Relaxed structures from a DFT study of these cases, among others:
- a parallel bilayer of ZrSe2 on GaSe in AbbA BcA stacking; sites lettered from the bottom, anions in capitals, strained to a common lattice
- a parallel bilayer of ZrSe2 on GaSe in AbbA CaB stacking; sites lettered from the bottom, anions in capitals, strained to a common lattice
- a parallel bilayer of ZrSe2 on GaSe midway between AbbA BcA and AbbA CaB stacking; sites lettered from the bottom, anions in capitals, strained to a common lattice
- a parallel bilayer of ZrSe2 on GaSe in AbbA AbC stacking; sites lettered from the bottom, anions in capitals, strained to a common lattice
- a parallel bilayer of ZrSe2 on GaSe sliding from AbbA BcA to AbbA CaB stacking; sites lettered from the bottom, anions in capitals, strained to a common lattice
- a parallel bilayer of ZrSe2 on GaSe with its upper layer shifted 1/6 of the cell's long diagonal from AbbA AbC stacking; sites lettered from the bottom, anions in capitals, strained to a common lattice
- a parallel bilayer of ZrSe2 on GaSe with its upper layer shifted 5/12 of the cell's long diagonal from AbbA AbC stacking; sites lettered from the bottom, anions in capitals, strained to a common lattice
- a parallel bilayer of ZrSe2 on GaSe with its upper layer shifted 7/12 of the cell's long diagonal from AbbA AbC stacking; sites lettered from the bottom, anions in capitals, strained to a common lattice

They can include metastable forms, forms that only their symmetry keeps from distorting, and reference structures, such as a clean host or a free molecule. Many lattices were held, and may come from another functional.

A free-standing sheet (2 Se and 1 Zr atoms), relaxed in r2SCAN+rVV10:
3
Lattice="3.3065 -1.8957 0 3.3065 1.8957 0 0 0 18" pbc="T T F"
Se 0.003 0 7.438
Zr 2.204 0 9
Se 4.405 0 10.562

A free-standing sheet (2 Ga and 2 Se atoms), relaxed in r2SCAN+rVV10:
4
Lattice="3.2642 -1.8846 0 3.2642 1.8846 0 0 0 19" pbc="T T F"
Se 0 0 7.129
Ga 2.176 0 8.283
Ga 2.176 0 10.717
Se 0 0 11.871

A free-standing sheet (2 Se and 1 Zr atoms), relaxed in r2SCAN+rVV10:
3
Lattice="3.2642 -1.8846 0 3.2642 1.8846 0 0 0 18" pbc="T T F"
Se 0 0 7.422
Zr 2.176 0 9
Se 4.352 0 10.578

A free-standing sheet (2 Ga, 4 Se and 1 Zr atoms), relaxed in r2SCAN+rVV10:
7
Lattice="3.2642 -1.8846 0 3.2642 1.8846 0 0 0 26" pbc="T T F"
Se 0 0 7.156
Ga 2.176 0 8.31
Ga 2.176 0 10.744
Se 0 0 11.899
Se 0 0 15.697
Zr 2.176 0 17.274
Se 4.352 0 18.853

A free-standing sheet (2 Ga, 4 Se and 1 Zr atoms), relaxed in r2SCAN+rVV10 with the layers' lateral shift held:
7
Lattice="3.2642 -1.8846 0 3.2642 1.8846 0 0 0 26" pbc="T T F"
Se 0.011 0 7.28
Ga 2.187 0 8.435
Ga 2.167 0 10.868
Se 6.515 0 12.023
Se 1.092 0 15.558
Zr 3.262 0 17.135
Se 5.439 0 18.714

A free-standing sheet (2 Ga, 4 Se and 1 Zr atoms), relaxed in r2SCAN+rVV10:
7
Lattice="3.2642 -1.8846 0 3.2642 1.8846 0 0 0 26" pbc="T T F"
Se 0 0 7.468
Ga 2.176 0 8.623
Ga 2.176 0 11.056
Se 0 0 12.21
Se 2.176 0 15.396
Zr 4.352 0 16.975
Se 0 0 18.553

A free-standing sheet (2 Ga, 4 Se and 1 Zr atoms), relaxed in r2SCAN+rVV10 with the layers' lateral shift held:
7
Lattice="3.2642 -1.8846 0 3.2642 1.8846 0 0 0 26" pbc="T T F"
Se 6.522 0 7.431
Ga 2.17 0 8.585
Ga 2.182 0 11.018
Se 0.007 0 12.173
Se 2.718 0 15.422
Zr 4.897 0 17.001
Se 0.545 0 18.58

A free-standing sheet (2 Ga, 4 Se and 1 Zr atoms), relaxed in r2SCAN+rVV10 with the layers' lateral shift held:
7
Lattice="3.2642 -1.8846 0 3.2642 1.8846 0 0 0 26" pbc="T T F"
Se 6.526 0 7.398
Ga 2.173 0 8.553
Ga 2.179 0 10.986
Se 0.002 0 12.141
Se 3.264 0 15.458
Zr 5.441 0 17.037
Se 1.089 0 18.615

A free-standing sheet (2 Ga, 4 Se and 1 Zr atoms), relaxed in r2SCAN+rVV10 with the layers' lateral shift held:
7
Lattice="3.2642 -1.8846 0 3.2642 1.8846 0 0 0 26" pbc="T T F"
Se 0.002 0 7.409
Ga 2.178 0 8.563
Ga 2.176 0 10.997
Se 6.526 0 12.151
Se 3.809 0 15.451
Zr 5.984 0 17.03
Se 1.632 0 18.608

A free-standing sheet (2 Ga, 4 Se and 1 Zr atoms), relaxed in r2SCAN+rVV10:
7
Lattice="3.2642 -1.8846 0 3.2642 1.8846 0 0 0 26" pbc="T T F"
Se 0 0 7.436
Ga 2.176 0 8.591
Ga 2.176 0 11.024
Se 0 0 12.178
Se 4.352 0 15.438
Zr 0 0 17.018
Se 2.176 0 18.596

A free-standing sheet (2 Ga, 4 Se and 1 Zr atoms), relaxed in r2SCAN+rVV10 with the layers' lateral shift held:
7
Lattice="3.2642 -1.8846 0 3.2642 1.8846 0 0 0 26" pbc="T T F"
Se 6.52 0 7.272
Ga 2.168 0 8.427
Ga 2.182 0 10.86
Se 0.01 0 12.015
Se 5.437 0 15.568
Zr 1.091 0 17.146
Se 3.265 0 18.725

A free-standing sheet (2 Se and 1 Zr atoms), relaxed in rev-vdW-DF2:
3
Lattice="3.2407 -1.8842 0 3.2407 1.8842 0 0 0 18" pbc="T T F"
Se 6.478 0 7.404
Zr 2.16 0 9
Se 4.324 0 10.596

A free-standing sheet (2 Ga and 2 Se atoms), relaxed in rev-vdW-DF2:
4
Lattice="3.2701 -1.888 0 3.2701 1.888 0 0 0 19" pbc="T T F"
Se 0 0 7.089
Ga 2.18 0 8.275
Ga 2.18 0 10.725
Se 0 0 11.911

A free-standing sheet (2 Se and 1 Zr atoms), relaxed in rev-vdW-DF2:
3
Lattice="3.2701 -1.888 0 3.2701 1.888 0 0 0 18" pbc="T T F"
Se 0 0 7.413
Zr 2.18 0 9
Se 4.36 0 10.587

A free-standing sheet (2 Ga, 4 Se and 1 Zr atoms), relaxed in rev-vdW-DF2:
7
Lattice="3.2701 -1.888 0 3.2701 1.888 0 0 0 26" pbc="T T F"
Se 0 0 7.148
Ga 2.18 0 8.334
Ga 2.18 0 10.785
Se 0 0 11.973
Se 0 0 15.671
Zr 2.18 0 17.258
Se 4.36 0 18.846

A free-standing sheet (2 Ga, 4 Se and 1 Zr atoms), relaxed in rev-vdW-DF2 with the layers' lateral shift held:
7
Lattice="3.2701 -1.888 0 3.2701 1.888 0 0 0 26" pbc="T T F"
Se 0.013 0 7.271
Ga 2.193 0 8.456
Ga 2.169 0 10.907
Se 6.524 0 12.095
Se 1.094 0 15.535
Zr 3.267 0 17.122
Se 5.45 0 18.71

A free-standing sheet (2 Ga, 4 Se and 1 Zr atoms), relaxed in rev-vdW-DF2:
7
Lattice="3.2701 -1.888 0 3.2701 1.888 0 0 0 26" pbc="T T F"
Se 0 0 7.458
Ga 2.18 0 8.644
Ga 2.18 0 11.094
Se 0 0 12.282
Se 2.18 0 15.373
Zr 4.36 0 16.963
Se 0 0 18.551

A free-standing sheet (2 Ga, 4 Se and 1 Zr atoms), relaxed in rev-vdW-DF2 with the layers' lateral shift held:
7
Lattice="3.2701 -1.888 0 3.2701 1.888 0 0 0 26" pbc="T T F"
Se 6.531 0 7.416
Ga 2.171 0 8.601
Ga 2.188 0 11.052
Se 0.009 0 12.241
Se 2.724 0 15.406
Zr 4.906 0 16.995
Se 0.546 0 18.583

A free-standing sheet (2 Ga, 4 Se and 1 Zr atoms), relaxed in rev-vdW-DF2 with the layers' lateral shift held:
7
Lattice="3.2701 -1.888 0 3.2701 1.888 0 0 0 26" pbc="T T F"
Se 6.536 0 7.388
Ga 2.176 0 8.573
Ga 2.184 0 11.024
Se 0.004 0 12.212
Se 3.27 0 15.436
Zr 5.45 0 17.025
Se 1.09 0 18.613

A free-standing sheet (2 Ga, 4 Se and 1 Zr atoms), relaxed in rev-vdW-DF2 with the layers' lateral shift held:
7
Lattice="3.2701 -1.888 0 3.2701 1.888 0 0 0 26" pbc="T T F"
Se 0.002 0 7.397
Ga 2.182 0 8.583
Ga 2.18 0 11.034
Se 6.537 0 12.221
Se 3.816 0 15.43
Zr 5.994 0 17.02
Se 1.635 0 18.607

A free-standing sheet (2 Ga, 4 Se and 1 Zr atoms), relaxed in rev-vdW-DF2:
7
Lattice="3.2701 -1.888 0 3.2701 1.888 0 0 0 26" pbc="T T F"
Se 0 0 7.421
Ga 2.18 0 8.606
Ga 2.18 0 11.057
Se 0 0 12.245
Se 4.36 0 15.423
Zr 0 0 17.014
Se 2.18 0 18.6

A free-standing sheet (2 Ga, 4 Se and 1 Zr atoms), relaxed in rev-vdW-DF2 with the layers' lateral shift held:
7
Lattice="3.2701 -1.888 0 3.2701 1.888 0 0 0 26" pbc="T T F"
Se 6.53 0 7.263
Ga 2.17 0 8.449
Ga 2.188 0 10.9
Se 0.012 0 12.087
Se 5.447 0 15.545
Zr 1.093 0 17.132
Se 3.27 0 18.72

A free-standing sheet (2 Se and 1 Zr atoms), relaxed in optB86b-vdW:
3
Lattice="3.2361 -1.8815 0 3.2361 1.8815 0 0 0 18" pbc="T T F"
Se 6.469 0 7.402
Zr 2.157 0 9
Se 4.318 0 10.598

A free-standing sheet (2 Ga and 2 Se atoms), relaxed in optB86b-vdW:
4
Lattice="3.2636 -1.8842 0 3.2636 1.8842 0 0 0 19" pbc="T T F"
Se 0 0 7.09
Ga 2.176 0 8.277
Ga 2.176 0 10.723
Se 0 0 11.91

A free-standing sheet (2 Se and 1 Zr atoms), relaxed in optB86b-vdW:
3
Lattice="3.2636 -1.8842 0 3.2636 1.8842 0 0 0 18" pbc="T T F"
Se 0 0 7.41
Zr 2.176 0 9
Se 4.351 0 10.59

A free-standing sheet (2 Ga, 4 Se and 1 Zr atoms), relaxed in optB86b-vdW:
7
Lattice="3.2636 -1.8842 0 3.2636 1.8842 0 0 0 26" pbc="T T F"
Se 0 0 7.147
Ga 2.176 0 8.334
Ga 2.176 0 10.781
Se 0 0 11.971
Se 0 0 15.665
Zr 2.176 0 17.255
Se 4.351 0 18.846

A free-standing sheet (2 Ga, 4 Se and 1 Zr atoms), relaxed in optB86b-vdW with the layers' lateral shift held:
7
Lattice="3.2636 -1.8842 0 3.2636 1.8842 0 0 0 26" pbc="T T F"
Se 0.014 0 7.268
Ga 2.19 0 8.456
Ga 2.164 0 10.902
Se 6.511 0 12.092
Se 1.092 0 15.53
Zr 3.26 0 17.12
Se 5.439 0 18.712

A free-standing sheet (2 Ga, 4 Se and 1 Zr atoms), relaxed in optB86b-vdW:
7
Lattice="3.2636 -1.8842 0 3.2636 1.8842 0 0 0 26" pbc="T T F"
Se 0 0 7.454
Ga 2.176 0 8.642
Ga 2.176 0 11.088
Se 0 0 12.278
Se 2.176 0 15.37
Zr 4.351 0 16.963
Se 0 0 18.554

A free-standing sheet (2 Ga, 4 Se and 1 Zr atoms), relaxed in optB86b-vdW with the layers' lateral shift held:
7
Lattice="3.2636 -1.8842 0 3.2636 1.8842 0 0 0 26" pbc="T T F"
Se 6.518 0 7.413
Ga 2.167 0 8.6
Ga 2.184 0 11.047
Se 0.009 0 12.237
Se 2.718 0 15.402
Zr 4.896 0 16.994
Se 0.545 0 18.585

A free-standing sheet (2 Ga, 4 Se and 1 Zr atoms), relaxed in optB86b-vdW with the layers' lateral shift held:
7
Lattice="3.2636 -1.8842 0 3.2636 1.8842 0 0 0 26" pbc="T T F"
Se 6.523 0 7.384
Ga 2.172 0 8.571
Ga 2.18 0 11.018
Se 0.004 0 12.207
Se 3.263 0 15.433
Zr 5.439 0 17.025
Se 1.088 0 18.616

A free-standing sheet (2 Ga, 4 Se and 1 Zr atoms), relaxed in optB86b-vdW with the layers' lateral shift held:
7
Lattice="3.2636 -1.8842 0 3.2636 1.8842 0 0 0 26" pbc="T T F"
Se 0.002 0 7.394
Ga 2.177 0 8.581
Ga 2.175 0 11.028
Se 6.524 0 12.217
Se 3.809 0 15.427
Zr 5.982 0 17.02
Se 1.632 0 18.61

A free-standing sheet (2 Ga, 4 Se and 1 Zr atoms), relaxed in optB86b-vdW:
7
Lattice="3.2636 -1.8842 0 3.2636 1.8842 0 0 0 26" pbc="T T F"
Se 0 0 7.417
Ga 2.176 0 8.604
Ga 2.176 0 11.051
Se 0 0 12.24
Se 4.351 0 15.42
Zr 0 0 17.014
Se 2.176 0 18.603

A free-standing sheet (2 Ga, 4 Se and 1 Zr atoms), relaxed in optB86b-vdW with the layers' lateral shift held:
7
Lattice="3.2636 -1.8842 0 3.2636 1.8842 0 0 0 26" pbc="T T F"
Se 6.517 0 7.261
Ga 2.166 0 8.448
Ga 2.184 0 10.895
Se 0.013 0 12.084
Se 5.436 0 15.54
Zr 1.09 0 17.131
Se 3.264 0 18.722

A free-standing sheet (2 Se and 1 Zr atoms), relaxed in LDA:
3
Lattice="3.1899 -1.8547 0 3.1899 1.8547 0 0 0 18" pbc="T T F"
Se 6.376 0 7.42
Zr 2.127 0 9
Se 4.257 0 10.58

A free-standing sheet (2 Se and 1 Zr atoms), relaxed in LDA:
3
Lattice="3.2348 -1.8547 0 3.2348 1.8547 0 0 0 18" pbc="T T F"
Se 0.004 0 7.432
Zr 2.157 0 9
Se 4.31 0 10.568

A free-standing sheet (2 Se and 1 Zr atoms), relaxed in LDA:
3
Lattice="3.211 -1.8539 0 3.211 1.8539 0 0 0 18" pbc="T T F"
Se 0 0 7.425
Zr 2.141 0 9
Se 4.281 0 10.575

A free-standing sheet (2 Ga, 4 Se and 1 Zr atoms), relaxed in LDA:
7
Lattice="3.211 -1.8539 0 3.211 1.8539 0 0 0 26" pbc="T T F"
Se 0 0 7.246
Ga 2.141 0 8.413
Ga 2.141 0 10.817
Se 0 0 11.987
Se 0 0 15.582
Zr 2.141 0 17.157
Se 4.281 0 18.734

A free-standing sheet (2 Ga, 4 Se and 1 Zr atoms), relaxed in LDA with the layers' lateral shift held:
7
Lattice="3.211 -1.8539 0 3.211 1.8539 0 0 0 26" pbc="T T F"
Se 0.011 0 7.37
Ga 2.151 0 8.537
Ga 2.132 0 10.942
Se 6.41 0 12.111
Se 1.073 0 15.442
Zr 3.209 0 17.018
Se 5.352 0 18.594

A free-standing sheet (2 Ga, 4 Se and 1 Zr atoms), relaxed in LDA:
7
Lattice="3.211 -1.8539 0 3.211 1.8539 0 0 0 26" pbc="T T F"
Se 0 0 7.569
Ga 2.141 0 8.735
Ga 2.141 0 11.14
Se 0 0 12.31
Se 2.141 0 15.26
Zr 4.281 0 16.841
Se 0 0 18.417

A free-standing sheet (2 Ga, 4 Se and 1 Zr atoms), relaxed in LDA with the layers' lateral shift held:
7
Lattice="3.211 -1.8539 0 3.211 1.8539 0 0 0 26" pbc="T T F"
Se 6.413 0 7.53
Ga 2.132 0 8.697
Ga 2.149 0 11.101
Se 0.009 0 12.271
Se 2.674 0 15.29
Zr 4.817 0 16.87
Se 0.536 0 18.446

A free-standing sheet (2 Ga, 4 Se and 1 Zr atoms), relaxed in LDA with the layers' lateral shift held:
7
Lattice="3.211 -1.8539 0 3.211 1.8539 0 0 0 26" pbc="T T F"
Se 6.417 0 7.493
Ga 2.135 0 8.659
Ga 2.146 0 11.064
Se 0.005 0 12.234
Se 3.21 0 15.332
Zr 5.352 0 16.912
Se 1.071 0 18.487

A free-standing sheet (2 Ga, 4 Se and 1 Zr atoms), relaxed in LDA with the layers' lateral shift held:
7
Lattice="3.211 -1.8539 0 3.211 1.8539 0 0 0 26" pbc="T T F"
Se 0 0 7.499
Ga 2.141 0 8.665
Ga 2.141 0 11.07
Se 6.421 0 12.239
Se 3.747 0 15.331
Zr 5.886 0 16.912
Se 1.606 0 18.487

A free-standing sheet (2 Ga, 4 Se and 1 Zr atoms), relaxed in LDA:
7
Lattice="3.211 -1.8539 0 3.211 1.8539 0 0 0 26" pbc="T T F"
Se 0 0 7.525
Ga 2.141 0 8.692
Ga 2.141 0 11.097
Se 0 0 12.266
Se 4.281 0 15.318
Zr 0 0 16.9
Se 2.141 0 18.474

A free-standing sheet (2 Ga, 4 Se and 1 Zr atoms), relaxed in LDA with the layers' lateral shift held:
7
Lattice="3.211 -1.8539 0 3.211 1.8539 0 0 0 26" pbc="T T F"
Se 6.416 0 7.358
Ga 2.135 0 8.525
Ga 2.146 0 10.929
Se 0.008 0 12.099
Se 5.351 0 15.458
Zr 1.071 0 17.034
Se 3.211 0 18.61

A free-standing sheet (2 Ga, 4 Se and 1 Zr atoms), relaxed in r2SCAN+rVV10 with the layers' lateral shift held:
7
Lattice="3.2642 -1.8846 0 3.2642 1.8846 0 0 0 26" pbc="T T F"
Se 3.262 1.874 7.35
Ga 2.174 -0.01 8.505
Ga 2.179 0.008 10.938
Se 3.267 -1.872 12.093
Se 3.264 0.468 15.506
Zr 5.441 0.473 17.085
Se 1.088 0.473 18.663
